Relaxed structures: Pm-3m TmTl(100) on Fd-3m ZnGa2O4(100)

5 cells of TmTl(100) on 2 of ZnGa2O4(100), with [02-1] along [001]; the film is strained by +0.4% and +0.4% in the plane and −0.6% along its normal. The learned potential PET-MAD placed the film on the substrate, for up to three pairs of terminations. DFT then relaxed up to 6 Å on each side of the interface, with the rest of the substrate held and the rest of the film rigid, and the same atoms of each slab alone.

The interface (36 Ga, 72 O, 20 Tl, 20 Tm and 18 Zn atoms), relaxed in r2SCAN+rVV10:
166
Lattice="5.8848 5.8848 0 -5.8848 5.8848 0 0 0 48" pbc="T T F"
O 1.332 3.342 7.076
O 1.332 9.227 7.076
Ga -0.07 4.226 7.547
O -1.476 5.254 7.464
O 4.409 5.254 7.464
Ga -0.07 10.111 7.547
Zn 2.412 2.984 8.543
Zn 2.412 8.868 8.543
Ga -1.542 5.882 9.265
Ga 4.343 5.882 9.265
O -0.055 1.241 9.393
O -0.055 7.126 9.393
O 0.041 4.487 9.48
O -3.038 7.221 9.482
O 2.846 7.221 9.482
O 0.041 10.371 9.48
O -3.064 4.586 9.619
O 2.821 4.586 9.619
Ga -4.55 5.909 9.709
Ga 1.335 5.909 9.709
Zn -0.014 2.815 10.546
Zn -0.014 8.7 10.546
O -1.639 5.894 11.425
O 4.246 5.894 11.425
Ga -2.931 4.426 11.577
Ga 2.954 4.426 11.577
O -4.287 5.915 11.587
O 1.597 5.915 11.587
Ga -2.916 7.355 11.577
Ga 2.969 7.355 11.577
O -1.614 2.94 11.661
O 1.618 2.926 11.662
O -1.614 8.825 11.661
O 1.618 8.811 11.662
Zn -0.081 5.884 12.622
Zn 5.804 5.884 12.622
O -2.942 4.279 13.556
O 2.942 4.279 13.556
O -2.942 7.49 13.556
O 2.942 7.49 13.556
O 0 1.605 13.746
Ga -1.471 2.942 13.651
Ga 1.471 2.942 13.651
O 0 4.279 13.746
O 0 7.49 13.746
Ga -1.471 8.827 13.651
Ga 1.471 8.827 13.651
O 0 10.164 13.746
Zn -2.942 5.885 14.692
Zn 2.942 5.885 14.692
O -1.337 2.942 15.637
O 1.337 2.942 15.637
O -1.337 8.827 15.637
O 1.337 8.827 15.637
Ga 0 1.471 15.732
Ga 0 4.414 15.732
Ga 0 7.356 15.732
Ga 0 10.298 15.732
O -4.548 5.885 15.827
O -1.337 5.885 15.827
O 1.337 5.885 15.827
O 4.548 5.885 15.827
Zn -2.942 2.942 16.772
Zn 2.942 2.942 16.772
O 0 1.337 17.718
O 0 4.548 17.718
O 0 7.222 17.718
O 0 10.433 17.718
Ga -4.414 5.885 17.812
Ga -1.471 5.885 17.812
Ga 1.471 5.885 17.812
Ga 4.414 5.885 17.812
O -2.942 4.548 17.907
O 2.942 4.548 17.907
O -2.942 7.222 17.907
O 2.942 7.222 17.907
Zn 0 2.942 18.853
Zn 0 8.827 18.853
O -4.279 5.885 19.798
O -1.605 5.885 19.798
O 1.605 5.885 19.798
O 4.279 5.885 19.798
Ga -2.942 4.414 19.893
Ga 2.942 4.414 19.893
Ga -2.942 7.356 19.893
Ga 2.942 7.356 19.893
O -1.605 2.942 19.988
O 1.605 2.942 19.988
O -1.605 8.827 19.988
O 1.606 8.827 19.988
Zn 0.002 11.754 20.923
Zn 0.005 5.957 20.951
Ga -1.453 2.985 21.904
O -2.956 4.3 21.882
O 2.954 4.252 21.872
O -2.947 7.473 21.888
O 2.949 7.514 21.872
O 0.004 1.613 22.022
Ga 1.468 2.945 21.951
O 0.021 4.318 22.027
Ga -1.455 8.771 21.987
Ga 1.47 8.812 22.002
O 0.009 10.146 22.057
O 0.021 7.494 22.18
Zn 2.965 5.886 22.959
Zn -2.96 5.894 23.066
O -1.296 3.017 23.818
O 1.285 2.918 23.923
Ga -0.075 1.461 23.983
Ga -0.012 4.501 23.998
O -1.359 8.868 23.976
O 1.376 8.928 24.032
Ga -0.073 10.329 24
O 1.391 5.84 24.148
O 4.57 5.892 24.072
O -4.623 5.899 24.253
O -1.399 5.905 24.271
Ga 0.069 7.397 24.387
Zn -2.742 2.98 24.986
Zn 2.871 3.279 24.961
O -0.052 4.434 25.971
Ga 2.068 5.566 26.041
O -0.004 9.954 26.317
O -3.131 4.49 26.402
Tm -4.714 5.86 26.407
Tm -1.488 5.919 26.484
Ga 4.219 7.135 26.513
O -3.259 7.607 26.562
Tm 1.482 8.542 27.001
Tm 0.791 2.992 27.149
Tm -1.777 9.718 27.408
Tl -1.953 3.491 29.1
Tl 1.51 5.213 29.09
Tl 4.994 6.253 29.147
Tl -3.13 7.224 29.447
Tl -0.009 8.182 29.494
Tm -4.47 4.792 30.768
Tm 0.375 2.486 31.002
Tm 3.719 3.863 31.032
Tm -0.942 5.773 31.026
Tm 2.615 7.285 31.018
Tl -2.098 3.639 32.89
Tl 1.433 4.816 32.89
Tl 4.964 5.993 32.89
Tl -3.275 7.17 32.89
Tl 0.256 8.347 32.89
Tm 0.256 2.462 34.732
Tm -4.451 4.816 34.732
Tm -0.921 5.993 34.732
Tm 2.61 7.17 34.732
Tm -2.098 9.524 34.732
Tl -2.094 3.644 36.681
Tl 1.437 4.821 36.681
Tl 4.968 5.997 36.681
Tl -3.271 7.175 36.681
Tl 0.26 8.351 36.681
Tm 0.257 2.462 38.539
Tm -4.451 4.816 38.539
Tm -0.92 5.993 38.539
Tm 2.611 7.17 38.539
Tm -2.097 9.524 38.539
Tl -2.1 3.641 40.283
Tl 1.431 4.818 40.283
Tl 4.962 5.995 40.283
Tl -3.277 7.172 40.283
Tl 0.254 8.349 40.283

The strained slab of Pm-3m TmTl(100) alone (20 Tl and 20 Tm atoms), relaxed in r2SCAN+rVV10:
40
Lattice="5.8848 5.8848 0 -5.8848 5.8848 0 0 0 26.88" pbc="T T F"
Tm 0.544 2.28 7.183
Tm -4.164 4.637 7.184
Tm -0.634 5.811 7.183
Tm 2.897 6.99 7.184
Tm -1.809 9.342 7.183
Tl -1.811 3.458 8.83
Tl 1.722 4.634 8.828
Tl 5.251 5.812 8.83
Tl -2.987 6.989 8.831
Tl 0.544 8.166 8.829
Tm 0.543 2.282 10.773
Tm -4.165 4.635 10.773
Tm -0.632 5.812 10.773
Tm 2.897 6.989 10.773
Tm -1.81 9.343 10.773
Tl -1.81 3.459 12.61
Tl 1.721 4.636 12.61
Tl 5.251 5.813 12.61
Tl -2.987 6.99 12.61
Tl 0.544 8.167 12.61
Tm 0.544 2.282 14.451
Tm -4.164 4.636 14.451
Tm -0.633 5.813 14.451
Tm 2.897 6.99 14.451
Tm -1.81 9.344 14.451
Tl -1.807 3.464 16.4
Tl 1.724 4.641 16.4
Tl 5.255 5.818 16.4
Tl -2.984 6.995 16.4
Tl 0.547 8.172 16.4
Tm 0.544 2.282 18.258
Tm -4.164 4.636 18.258
Tm -0.633 5.813 18.258
Tm 2.898 6.99 18.258
Tm -1.81 9.344 18.258
Tl -1.812 3.461 20.002
Tl 1.718 4.638 20.002
Tl 5.249 5.815 20.002
Tl -2.989 6.992 20.002
Tl 0.542 8.169 20.002

The interface (36 Ga, 72 O, 20 Tl, 20 Tm and 18 Zn atoms), relaxed in r2SCAN+rVV10:
166
Lattice="5.8848 5.8848 0 -5.8848 5.8848 0 0 0 48" pbc="T T F"
O 1.43 2.676 7.073
O -1.661 3.878 7.093
O 1.43 8.561 7.073
O -1.661 9.763 7.093
Ga -0.043 3.439 7.436
Ga -0.043 9.323 7.436
Zn -2.963 2.997 8.129
Zn 2.922 2.997 8.129
O -0.057 1.24 9.231
O 0.058 4.543 9.182
O -0.057 7.125 9.231
O 0.058 10.428 9.182
O -2.989 4.616 9.437
O 2.896 4.616 9.437
Ga -1.454 5.833 9.379
Ga 4.431 5.833 9.379
Ga -4.465 5.943 9.434
Ga 1.42 5.943 9.434
O -2.935 7.192 9.355
O 2.95 7.193 9.355
Zn 0.006 2.873 10.36
Zn 0.006 8.758 10.36
O -1.612 5.873 11.339
O 4.273 5.873 11.339
Ga -2.958 4.418 11.41
Ga 2.927 4.418 11.41
O -4.28 5.912 11.367
O 1.605 5.912 11.367
Ga -2.921 7.365 11.392
Ga 2.963 7.365 11.392
O -1.606 2.945 11.486
O 1.61 2.937 11.489
O -1.606 8.83 11.486
O 1.61 8.822 11.489
Zn -0.013 5.886 12.475
Zn 5.872 5.886 12.475
O -2.942 4.279 13.387
O 2.942 4.279 13.387
O -2.942 7.49 13.387
O 2.942 7.49 13.387
Ga -1.471 2.942 13.482
Ga 1.471 2.942 13.482
Ga -1.471 8.827 13.482
Ga 1.471 8.827 13.482
O 0 1.605 13.577
O 0 4.279 13.577
O 0 7.49 13.577
O 0 10.164 13.577
Zn -2.942 5.885 14.522
Zn 2.942 5.885 14.522
O -1.337 2.942 15.467
O 1.337 2.942 15.467
O -1.337 8.827 15.467
O 1.337 8.827 15.467
Ga 0 1.471 15.562
Ga 0 4.414 15.562
Ga 0 7.356 15.562
Ga 0 10.298 15.562
O -4.548 5.885 15.657
O -1.337 5.885 15.657
O 1.337 5.885 15.657
O 4.548 5.885 15.657
Zn -2.942 2.942 16.603
Zn 2.942 2.942 16.603
O 0 1.337 17.548
O 0 4.548 17.548
O 0 7.222 17.548
O 0 10.433 17.548
Ga -4.414 5.885 17.643
Ga -1.471 5.885 17.643
Ga 1.471 5.885 17.643
Ga 4.414 5.885 17.643
O -2.942 4.548 17.738
O 2.942 4.548 17.738
O -2.942 7.222 17.738
O 2.942 7.222 17.738
Zn 0 2.942 18.683
Zn 0 8.827 18.683
O -4.279 5.885 19.628
O -1.605 5.885 19.628
O 1.605 5.885 19.628
O 4.279 5.885 19.628
Ga -2.942 4.414 19.724
Ga 2.942 4.414 19.724
Ga -2.942 7.356 19.724
Ga 2.942 7.356 19.724
O -1.605 2.942 19.818
O 1.605 2.942 19.818
O -1.605 8.827 19.818
O 1.606 8.827 19.818
Zn -0.004 5.946 20.772
Zn 0.005 11.725 20.759
O -2.912 4.282 21.693
O 2.926 4.282 21.698
O -2.917 7.498 21.719
O 2.923 7.506 21.711
O -0.002 1.623 21.814
Ga -1.478 2.937 21.775
Ga 1.488 2.911 21.777
O 0.013 4.278 21.846
Ga -1.464 8.884 21.81
Ga 1.443 8.878 21.824
O -0.016 10.151 21.882
O -0.044 7.481 22.032
Zn 3.083 5.917 22.805
Zn -2.933 5.866 22.866
Ga 0.032 1.367 23.746
Ga 0.03 4.413 23.732
O 1.373 8.92 23.749
O -1.284 2.885 23.801
O 1.283 2.875 23.815
O -4.526 5.926 23.922
O -1.449 8.983 23.851
O 4.612 5.92 23.992
Ga -0.183 7.562 24.009
O 1.669 5.408 24.129
O -1.337 5.706 24.083
Ga 0.063 10.402 24.168
Zn 2.807 3.797 24.708
Zn 2.952 8.58 24.81
Ga 1.024 6.432 25.703
O -2.953 4.097 26.179
Tm -1.576 5.655 26.291
O 2.631 7.182 26.395
Ga -4.765 5.255 26.495
O 2.841 3.921 26.678
O -2.068 7.468 27.095
Tm -1.031 9.238 27.401
Tm 1.825 2.059 27.5
Tm 2.985 8.705 27.841
Tm 2.144 5.483 27.94
Tl -0.355 4.035 29.27
Tl -4.145 5.245 29.404
Tl 4.65 6.472 29.402
Tl 0.691 7.767 29.703
Tl 3.111 3.129 30.03
Tm -1.673 6.327 31.113
Tm 0.784 1.774 31.407
Tm -2.649 2.974 31.415
Tm 1.842 5.475 31.486
Tm -0.375 10.105 31.491
Tl -0.413 4.198 33.302
Tl -3.944 5.375 33.302
Tl 4.295 6.552 33.302
Tl 0.764 7.729 33.302
Tl -2.767 8.906 33.302
Tm 0.764 1.844 35.144
Tm -2.767 3.021 35.144
Tm 1.941 5.375 35.144
Tm -1.59 6.552 35.144
Tm -0.413 10.083 35.144
Tl -0.408 4.201 37.092
Tl -3.939 5.378 37.092
Tl 4.3 6.555 37.092
Tl 0.769 7.732 37.092
Tl -2.762 8.909 37.092
Tm 0.764 1.844 38.95
Tm -2.767 3.021 38.95
Tm 1.941 5.375 38.95
Tm -1.59 6.552 38.95
Tm -0.413 10.083 38.95
Tl -0.411 4.196 40.695
Tl -3.942 5.373 40.695
Tl 4.297 6.55 40.695
Tl 0.766 7.727 40.695
Tl -2.765 8.903 40.695
